Relaxed crystal structures

Ca2WTeO8 (P2), relaxed in r2SCAN:
{"group": "P2", "cell": {"a": 5.184, "b": 5.795, "c": 5.196, "beta": 94.09}, "sites": [["Te", "1a", 0, 0.16, 0], ["W", "1b", 0, 0.8218, 0.5], ["Ca", "1c", 0.5, 0.6767, 0], ["Ca", "1d", 0.5, 0.2885, 0.5], ["O", "2e", 0.1989, 0.9045, 0.2054], ["O", "2e", 0.2006, 0.0872, 0.7104], ["O", "2e", 0.2399, 0.3703, 0.1374], ["O", "2e", 0.2452, 0.6279, 0.6181]]}

Ca2MoTeO8 (P2), relaxed in r2SCAN:
{"group": "P2", "cell": {"a": 5.193, "b": 5.752, "c": 5.197, "beta": 94.61}, "sites": [["Te", "1a", 0, 0.16, 0], ["Mo", "1b", 0, 0.8166, 0.5], ["Ca", "1c", 0.5, 0.6802, 0], ["Ca", "1d", 0.5, 0.2774, 0.5], ["O", "2e", 0.2009, 0.9055, 0.2097], ["O", "2e", 0.2032, 0.0842, 0.7164], ["O", "2e", 0.239, 0.3734, 0.1394], ["O", "2e", 0.2444, 0.6248, 0.6166]]}

Ca2WTeO8 (I-4), relaxed in r2SCAN:
{"group": "I-4", "cell": {"a": 5.253, "c": 11.357}, "sites": [["Te", "2a", 0, 0, 0], ["W", "2c", 0, 0.5, 0.25], ["Ca", "2b", 0, 0, 0.5], ["Ca", "2d", 0, 0.5, 0.75], ["O", "8g", 0.2438, 0.163, 0.0865], ["O", "8g", 0.8437, 0.7411, 0.335]]}

Ca3CdTe4O16 (P2), relaxed in r2SCAN:
{"group": "P2", "cell": {"a": 5.18, "b": 12.66, "c": 5.005, "beta": 89.55}, "sites": [["Cd", "1a", 0, 0.3303, 0], ["Ca", "1b", 0, 0.6697, 0.5], ["Ca", "1d", 0.5, 0.1703, 0.5], ["Ca", "1c", 0.5, 0.8299, 0], ["Te", "1a", 0, 0.0744, 0], ["Te", "1b", 0, 0.929, 0.5], ["Te", "1d", 0.5, 0.4267, 0.5], ["Te", "1c", 0.5, 0.5709, 0], ["O", "2e", 0.2044, 0.9578, 0.1769], ["O", "2e", 0.2037, 0.0454, 0.6771], ["O", "2e", 0.7067, 0.4546, 0.8199], ["O", "2e", 0.702, 0.5435, 0.3211], ["O", "2e", 0.2218, 0.1754, 0.1335], ["O", "2e", 0.221, 0.8279, 0.6334], ["O", "2e", 0.7217, 0.6725, 0.8661], ["O", "2e", 0.7204, 0.3256, 0.3583]]}

Ca3MgTe4O16 (P2), relaxed in r2SCAN:
{"group": "P2", "cell": {"a": 5.083, "b": 12.519, "c": 4.994, "beta": 89.17}, "sites": [["Mg", "1a", 0, 0.3268, 0], ["Ca", "1b", 0, 0.6691, 0.5], ["Ca", "1d", 0.5, 0.1723, 0.5], ["Ca", "1c", 0.5, 0.8284, 0], ["Te", "1a", 0, 0.0809, 0], ["Te", "1b", 0, 0.9323, 0.5], ["Te", "1d", 0.5, 0.4221, 0.5], ["Te", "1c", 0.5, 0.5657, 0], ["O", "2e", 0.21, 0.9633, 0.1769], ["O", "2e", 0.2075, 0.0491, 0.678], ["O", "2e", 0.7148, 0.4474, 0.8214], ["O", "2e", 0.7017, 0.541, 0.3221], ["O", "2e", 0.2151, 0.1864, 0.1357], ["O", "2e", 0.223, 0.8296, 0.6332], ["O", "2e", 0.7251, 0.6694, 0.8672], ["O", "2e", 0.7269, 0.3241, 0.3427]]}

BaCa3Te4O16 (P2), relaxed in r2SCAN:
{"group": "P2", "cell": {"a": 5.423, "b": 12.988, "c": 5.019, "beta": 91.7}, "sites": [["Ba", "1a", 0, 0.3303, 0], ["Ca", "1b", 0, 0.6705, 0.5], ["Ca", "1d", 0.5, 0.1669, 0.5], ["Ca", "1c", 0.5, 0.8317, 0], ["Te", "1a", 0, 0.0592, 0], ["Te", "1b", 0, 0.9212, 0.5], ["Te", "1d", 0.5, 0.4365, 0.5], ["Te", "1c", 0.5, 0.5807, 0], ["O", "2e", 0.1933, 0.9457, 0.182], ["O", "2e", 0.1953, 0.0358, 0.6818], ["O", "2e", 0.6865, 0.4675, 0.8266], ["O", "2e", 0.7024, 0.549, 0.3252], ["O", "2e", 0.2231, 0.1546, 0.1376], ["O", "2e", 0.2155, 0.8231, 0.6375], ["O", "2e", 0.7132, 0.6778, 0.867], ["O", "2e", 0.7182, 0.3333, 0.4081]]}

Ca2WTeO8 (Pnc2), relaxed in r2SCAN:
{"group": "Pnc2", "cell": {"a": 4.99, "b": 5.253, "c": 12.559}, "sites": [["Te", "2a", 0, 0, 0.074], ["W", "2b", 0.5, 0, 0.9178], ["Ca", "2a", 0, 0, 0.3327], ["Ca", "2b", 0.5, 0, 0.6567], ["O", "4c", 0.1875, 0.198, 0.9543], ["O", "4c", 0.691, 0.2033, 0.0432], ["O", "4c", 0.1433, 0.2154, 0.1764], ["O", "4c", 0.6277, 0.2215, 0.8235]]}

Ca2WTeO8 (P2/c), relaxed in r2SCAN:
{"group": "P2/c", "cell": {"a": 5.233, "b": 11.366, "c": 5.27, "beta": 89.62}, "sites": [["Te", "2e", 0, 0.1253, 0.25], ["W", "2f", 0.5, 0.6287, 0.75], ["Ca", "2f", 0.5, 0.1259, 0.75], ["Ca", "2e", 0, 0.6235, 0.25], ["O", "4g", 0.2444, 0.0394, 1.0838], ["O", "4g", 0.1663, 0.2124, 0.4895], ["O", "4g", 0.7402, 0.5408, 0.6004], ["O", "4g", 0.6577, 0.7103, 0.9954]]}

Ca2WTeO8 (P2/c), relaxed in r2SCAN:
{"group": "P2/c", "cell": {"a": 5.254, "b": 12.568, "c": 4.987, "beta": 91.08}, "sites": [["Te", "2e", 0, 0.0742, 0.25], ["W", "2f", 0.5, 0.5807, 0.25], ["Ca", "2e", 0, 0.3394, 0.25], ["Ca", "2f", 0.5, 0.8354, 0.25], ["O", "4g", 0.202, 0.9565, 0.4325], ["O", "4g", 0.2192, 0.1756, 0.3879], ["O", "4g", 0.7021, 0.4551, 0.0562], ["O", "4g", 0.7128, 0.6767, 0.1112]]}
